Relaxed surfaces of Sr4Fe3O10 (I4/mmm)

Miller indices refer to the conventional cell with roughly a = 3.9 Å, c = 28.1 Å. A slab's termination, or an adsorbate's site, needn't be the most stable one. Unless it was free, the lattice is the bulk crystal's, which may come from another functional.

A (001) slab (3 Fe, 10 O and 4 Sr atoms, net moment 10.7 μB), relaxed in RPBE:
17
Lattice="3.8967 0 0 0 3.8967 0 0 0 27.1297" pbc="T T F"
O 0 0 7.714
Sr 1.948 1.948 7.938
Fe 0 0 9.623
O 1.948 0 9.637
O 0 1.948 9.637
O 0 0 11.553
Sr 1.948 1.948 11.641
Fe 0 0 13.565
O 1.948 0 13.565
O 0 1.948 13.565
Sr 1.948 1.948 15.488
O 0 0 15.577
Fe 0 0 17.507
O 1.948 0 17.492
O 0 1.948 17.492
Sr 1.948 1.948 19.192
O 0 0 19.416

A (001) slab with O added as an adsorbate (6 Fe, 21 O and 8 Sr atoms, net moment 21.4 μB), relaxed in RPBE with the first 24 atoms held:
35
Lattice="3.8967 3.8967 0 -3.8967 3.8967 0 0 0 27.1297" pbc="T T F"
O 0 0 6.464
O 0 3.897 6.464
Sr -1.948 1.948 6.688
Sr 1.948 1.948 6.688
Fe 0 0 8.373
O 0 1.948 8.387
O -1.948 3.897 8.387
Fe 0 3.897 8.373
O 1.948 3.897 8.387
O 0 5.845 8.387
O 0 0 10.303
O 0 3.897 10.303
Sr -1.948 1.948 10.391
Sr 1.948 1.948 10.391
Fe 0 0 12.315
O 0 1.948 12.315
O -1.948 3.897 12.315
Fe 0 3.897 12.315
O 1.948 3.897 12.315
O 0 5.845 12.315
Sr -1.948 1.948 14.238
Sr 1.948 1.948 14.238
O 0 0 14.327
O 0 3.897 14.327
O 0.011 1.992 16.241
Fe 0.005 3.882 16.184
Fe 0.004 0.017 16.277
O -1.933 3.886 16.264
O 1.943 3.898 16.259
O 0.001 5.776 16.328
O 0.005 0.059 18.115
Sr -1.902 5.825 18.064
Sr 1.922 5.822 18.061
O 0.015 3.609 18.304
O 0.01 4.708 19.274

A (001) slab with O added as an adsorbate (6 Fe, 21 O and 8 Sr atoms, net moment 21.4 μB), relaxed in RPBE with the first 24 atoms held:
35
Lattice="3.8967 3.8967 0 -3.8967 3.8967 0 0 0 27.1297" pbc="T T F"
O 0 0 6.464
O 0 3.897 6.464
Sr -1.948 1.948 6.688
Sr 1.948 1.948 6.688
Fe 0 0 8.373
O 0 1.948 8.387
O -1.948 3.897 8.387
Fe 0 3.897 8.373
O 1.948 3.897 8.387
O 0 5.845 8.387
O 0 0 10.303
O 0 3.897 10.303
Sr -1.948 1.948 10.391
Sr 1.948 1.948 10.391
Fe 0 0 12.315
O 0 1.948 12.315
O -1.948 3.897 12.315
Fe 0 3.897 12.315
O 1.948 3.897 12.315
O 0 5.845 12.315
Sr -1.948 1.948 14.238
Sr 1.948 1.948 14.238
O 0 0 14.327
O 0 3.897 14.327
Fe 0.001 0.001 16.182
O 1.967 3.898 16.221
O 0.001 5.864 16.221
O -0.011 1.904 16.33
O -1.992 3.885 16.33
Fe 0.029 3.926 16.275
Sr 1.941 1.941 18.038
Sr -1.92 1.977 18.09
O 0.049 3.946 18.119
O 3.679 3.679 18.279
O 0.478 0.478 19.345

A (001) slab with CO added as an adsorbate (1 C, 6 Fe, 21 O and 8 Sr atoms, net moment 21.4 μB), relaxed in RPBE with the first 24 atoms held:
36
Lattice="3.8967 3.8967 0 -3.8967 3.8967 0 0 0 27.1297" pbc="T T F"
O 0 0 6.464
O 0 3.897 6.464
Sr -1.948 1.948 6.688
Sr 1.948 1.948 6.688
Fe 0 0 8.373
O 0 1.948 8.387
O -1.948 3.897 8.387
Fe 0 3.897 8.373
O 1.948 3.897 8.387
O 0 5.845 8.387
O 0 0 10.303
O 0 3.897 10.303
Sr -1.948 1.948 10.391
Sr 1.948 1.948 10.391
Fe 0 0 12.315
O 0 1.948 12.315
O -1.948 3.897 12.315
Fe 0 3.897 12.315
O 1.948 3.897 12.315
O 0 5.845 12.315
Sr -1.948 1.948 14.238
Sr 1.948 1.948 14.238
O 0 0 14.327
O 0 3.897 14.327
O 0 1.951 16.243
O -1.945 3.897 16.243
O 1.946 3.894 16.239
O -0.002 5.842 16.239
Fe -0.001 3.896 16.252
Fe 3.896 3.896 16.255
Sr 1.95 1.95 17.935
Sr 1.946 5.843 17.963
O -0.001 7.791 18.15
O 0.008 3.906 18.175
C -0.993 2.942 20.776
O -0.43 3.534 21.575

A (001) slab with CO added as an adsorbate (1 C, 6 Fe, 21 O and 8 Sr atoms, net moment 21.5 μB), relaxed in RPBE with the first 24 atoms held:
36
Lattice="3.8967 3.8967 0 -3.8967 3.8967 0 0 0 27.1297" pbc="T T F"
O 0 0 6.464
O 0 3.897 6.464
Sr -1.948 1.948 6.688
Sr 1.948 1.948 6.688
Fe 0 0 8.373
O 0 1.948 8.387
O -1.948 3.897 8.387
Fe 0 3.897 8.373
O 1.948 3.897 8.387
O 0 5.845 8.387
O 0 0 10.303
O 0 3.897 10.303
Sr -1.948 1.948 10.391
Sr 1.948 1.948 10.391
Fe 0 0 12.315
O 0 1.948 12.315
O -1.948 3.897 12.315
Fe 0 3.897 12.315
O 1.948 3.897 12.315
O 0 5.845 12.315
Sr -1.948 1.948 14.238
Sr 1.948 1.948 14.238
O 0 0 14.327
O 0 3.897 14.327
O -0.001 1.948 16.241
O -1.951 3.896 16.24
O 1.945 3.898 16.24
O -0.003 5.845 16.241
Fe -0.001 0.001 16.256
Fe -0.001 3.896 16.256
Sr 1.946 1.948 17.945
Sr 1.944 5.845 17.932
O -0.004 3.897 18.162
O 3.892 3.896 18.162
O 1.444 1.948 21.41
C 0.624 1.948 22.202

A (001) slab with CO added as an adsorbate (1 C, 6 Fe, 21 O and 8 Sr atoms, net moment 21.6 μB), relaxed in RPBE with the first 24 atoms held:
36
Lattice="3.8967 3.8967 0 -3.8967 3.8967 0 0 0 27.1297" pbc="T T F"
O 0 0 6.464
O 0 3.897 6.464
Sr -1.948 1.948 6.688
Sr 1.948 1.948 6.688
Fe 0 0 8.373
O 0 1.948 8.387
O -1.948 3.897 8.387
Fe 0 3.897 8.373
O 1.948 3.897 8.387
O 0 5.845 8.387
O 0 0 10.303
O 0 3.897 10.303
Sr -1.948 1.948 10.391
Sr 1.948 1.948 10.391
Fe 0 0 12.315
O 0 1.948 12.315
O -1.948 3.897 12.315
Fe 0 3.897 12.315
O 1.948 3.897 12.315
O 0 5.845 12.315
Sr -1.948 1.948 14.238
Sr 1.948 1.948 14.238
O 0 0 14.327
O 0 3.897 14.327
Fe 0 7.793 16.18
Fe 0 3.897 16.386
O 0 1.869 16.475
O -2.028 3.896 16.475
O 2.028 3.896 16.475
O 0 5.924 16.475
Sr -1.948 1.947 17.989
Sr 1.948 1.947 17.989
O 0 3.897 18.424
O 0 0.085 20.445
C 0 0.131 21.628
O 0 0.175 22.798

A (001) slab with C added as an adsorbate (1 C, 6 Fe, 20 O and 8 Sr atoms, net moment 19.2 μB), relaxed in RPBE with the first 24 atoms held:
35
Lattice="3.8967 3.8967 0 -3.8967 3.8967 0 0 0 27.1297" pbc="T T F"
O 0 0 6.464
O 0 3.897 6.464
Sr -1.948 1.948 6.688
Sr 1.948 1.948 6.688
Fe 0 0 8.373
O 0 1.948 8.387
O -1.948 3.897 8.387
Fe 0 3.897 8.373
O 1.948 3.897 8.387
O 0 5.845 8.387
O 0 0 10.303
O 0 3.897 10.303
Sr -1.948 1.948 10.391
Sr 1.948 1.948 10.391
Fe 0 0 12.315
O 0 1.948 12.315
O -1.948 3.897 12.315
Fe 0 3.897 12.315
O 1.948 3.897 12.315
O 0 5.845 12.315
Sr -1.948 1.948 14.238
Sr 1.948 1.948 14.238
O 0 0 14.327
O 0 3.897 14.327
O -0.006 1.948 16.235
O -1.948 3.89 16.235
O 1.948 3.903 16.235
O 0.006 5.845 16.235
Fe 0 0 16.267
Fe 0 3.897 16.267
Sr -1.948 1.948 18.01
Sr 1.948 1.948 18.045
O 0 0 18.099
O 0 3.897 18.099
C 1.948 1.948 20.877

A (001) slab with C added as an adsorbate (1 C, 6 Fe, 20 O and 8 Sr atoms, net moment 22 μB), relaxed in RPBE with the first 24 atoms held:
35
Lattice="3.8967 3.8967 0 -3.8967 3.8967 0 0 0 27.1297" pbc="T T F"
O 0 0 6.464
O 0 3.897 6.464
Sr -1.948 1.948 6.688
Sr 1.948 1.948 6.688
Fe 0 0 8.373
O 0 1.948 8.387
O -1.948 3.897 8.387
Fe 0 3.897 8.373
O 1.948 3.897 8.387
O 0 5.845 8.387
O 0 0 10.303
O 0 3.897 10.303
Sr -1.948 1.948 10.391
Sr 1.948 1.948 10.391
Fe 0 0 12.315
O 0 1.948 12.315
O -1.948 3.897 12.315
Fe 0 3.897 12.315
O 1.948 3.897 12.315
O 0 5.845 12.315
Sr -1.948 1.948 14.238
Sr 1.948 1.948 14.238
O 0 0 14.327
O 0 3.897 14.327
Fe -0.001 3.908 16.22
Fe -0.001 7.782 16.22
O -0.001 1.948 16.563
O -1.949 3.897 16.693
O 1.947 3.897 16.693
O -0.001 5.845 16.737
Sr -1.894 1.948 18.104
Sr 1.891 1.948 18.104
O -0.003 0.813 19.852
O -0.003 3.084 19.852
C -0.003 1.948 20.427

A (110) slab (12 Fe, 40 O and 16 Sr atoms, net moment 48 μB), relaxed in r2SCAN:
68
Lattice="5.4219 0 0 -2.7109 13.8446 0 0 0 26.2438" pbc="T T F"
O 1.475 3.849 7.942
O -1.236 9.995 7.942
O 3.926 0 7.956
O 0.004 1.905 8.964
Sr 2.684 1.9 9.047
Fe 0.155 3.837 9.048
Fe 2.866 10.008 9.048
Sr -0.027 11.945 9.047
O 2.715 11.939 8.964
Fe 5.233 0 9.054
Sr 2.709 5.639 9.072
O -0.033 5.703 9.082
O 2.678 8.141 9.082
Sr -0.002 8.206 9.072
O 1.375 0 10.137
O 4.033 3.775 10.143
O 1.322 10.07 10.143
O 4.082 0 10.593
O 1.343 3.808 10.576
O -1.368 10.037 10.576
Fe 2.649 0 11.749
Fe 2.749 3.843 11.736
O 2.729 5.771 11.717
O 0.018 8.074 11.717
Fe 0.038 10.001 11.736
Sr -0.018 1.896 11.755
O 2.695 1.913 11.76
Sr 0.005 5.569 11.764
Sr 2.716 8.275 11.764
O -0.016 11.931 11.76
Sr 2.693 11.949 11.755
O 1.283 0 12.945
O 4.08 3.831 12.962
O 1.369 10.014 12.962
O 3.994 0 13.299
O 1.369 3.831 13.282
O -1.342 10.014 13.282
Fe 5.359 0 14.495
O -0.016 1.913 14.484
Sr 2.693 1.896 14.489
Fe 0.038 3.843 14.508
Sr 2.716 5.569 14.479
O 0.018 5.771 14.527
O 2.729 8.074 14.527
Sr 0.005 8.275 14.479
Fe 2.749 10.001 14.508
Sr -0.018 11.949 14.489
O 2.695 11.931 14.484
O 1.371 0 15.651
O 4.054 3.808 15.667
O 1.343 10.037 15.667
O 4.086 0 16.107
O 1.322 3.775 16.101
O -1.389 10.07 16.101
Fe 2.522 0 17.19
Sr -0.027 1.9 17.197
Fe 2.866 3.837 17.196
Sr -0.002 5.639 17.172
O 2.678 5.703 17.161
O -0.033 8.141 17.161
Sr 2.709 8.206 17.172
Fe 0.155 10.008 17.196
Sr 2.684 11.945 17.197
O 2.715 1.905 17.28
O 0.004 11.939 17.28
O 1.216 0 18.287
O 4.186 3.849 18.302
O 1.475 9.995 18.302

A (101) slab (9 Fe, 30 O and 12 Sr atoms, net moment 36.2 μB), relaxed in r2SCAN with the first 20 atoms held:
51
Lattice="3.8339 0 0 -1.9169 13.9766 0 0 0 26.5344" pbc="T T F"
O 0 9.13 11.239
Fe 1.917 9.106 11.236
O 1.917 10.996 11.498
O 0 12.925 11.765
Fe 1.917 12.925 11.765
O 0 0.877 12.032
O 1.917 2.744 12.29
Fe 0 2.767 12.293
O 0 4.656 12.555
Sr 0 7.143 12.899
O 1.917 8.867 13.138
Sr 0 10.782 13.403
O 1.917 12.662 13.664
Sr 1.917 0.565 13.924
O 0 2.481 14.189
Sr 1.917 4.205 14.428
O 1.917 6.692 14.772
O 0 8.604 15.037
Fe 1.917 8.58 15.034
O 1.917 10.47 15.295
O 1.917 11.913 7.725
Fe 1.917 13.574 8.039
O 0 13.662 8.026
O 0 1.52 8.212
O 1.917 3.314 8.514
Fe 0 3.328 8.572
O 0 5.122 8.912
Sr 0 7.587 9.262
O 1.917 9.25 9.396
Sr 0 11.346 9.451
O 1.917 13.239 9.943
Sr 1.917 1.141 10.104
O 0 2.968 10.464
Sr 1.917 4.718 10.626
O 1.917 7.172 11.019
O 0 12.394 15.563
Fe 1.917 12.367 15.589
O 0 0.341 15.836
Fe 0 2.216 16.119
O 1.917 2.19 16.09
O 0 4.117 16.384
Sr 0 6.599 16.697
O 1.917 8.489 17.017
Sr 0 10.24 17.122
O 1.917 12.149 17.441
Sr 1.917 0.035 17.519
O 0 1.93 18.026
Sr 1.917 3.652 18.093
O 1.917 6.026 18.335
Fe 1.917 7.801 18.791
O 0 8.25 19.023

A (103) slab (9 Fe, 30 O and 12 Sr atoms, net moment 35.3 μB), relaxed in r2SCAN with the first 24 atoms held:
51
Lattice="3.8339 0 0 -1.9169 14.9914 0 0 0 28.0683" pbc="T T F"
O 1.917 6.729 11.824
Fe 0 2.09 11.973
O 1.917 2.068 11.963
O 1.917 12.785 12.264
O 0 8.512 12.564
Fe 1.917 8.49 12.555
O 0 3.851 12.704
Sr 0 14.538 12.992
O 1.917 10.252 13.287
O 0 1.332 13.734
Sr 0 6.169 13.667
O 0 12.05 14.034
Fe 1.917 12.05 14.034
O 1.917 7.776 14.335
Sr 1.917 2.94 14.401
O 1.917 13.848 14.781
Sr 0 9.562 15.077
O 1.917 5.258 15.364
Fe 0 0.619 15.513
O 1.917 0.597 15.504
O 1.917 11.315 15.804
O 0 7.041 16.105
Fe 1.917 7.019 16.096
O 0 2.38 16.244
O 0 2.062 7.858
O 1.917 3.708 8.516
Fe 0 3.667 8.559
Sr 1.917 1.297 9.237
O 0 5.326 9.404
Sr 0 7.55 10.245
O 0 13.216 10.151
O 0 2.794 10.276
Fe 1.917 13.526 10.556
O 1.917 9.23 10.804
Sr 1.917 4.458 10.878
O 0 0.288 11.016
Sr 0 10.925 11.667
Sr 0 13.079 16.415
O 1.917 8.792 16.697
Sr 0 4.698 17.184
O 1.917 14.886 17.244
O 0 10.795 17.529
Fe 1.917 10.389 17.59
Sr 1.917 1.556 17.821
O 1.917 6.403 17.836
O 1.917 3.792 18.613
Sr 0 7.991 19.124
O 1.917 9.763 19.142
O 0 5.379 19.545
Fe 1.917 5.427 19.498
O 1.917 6.891 20.386
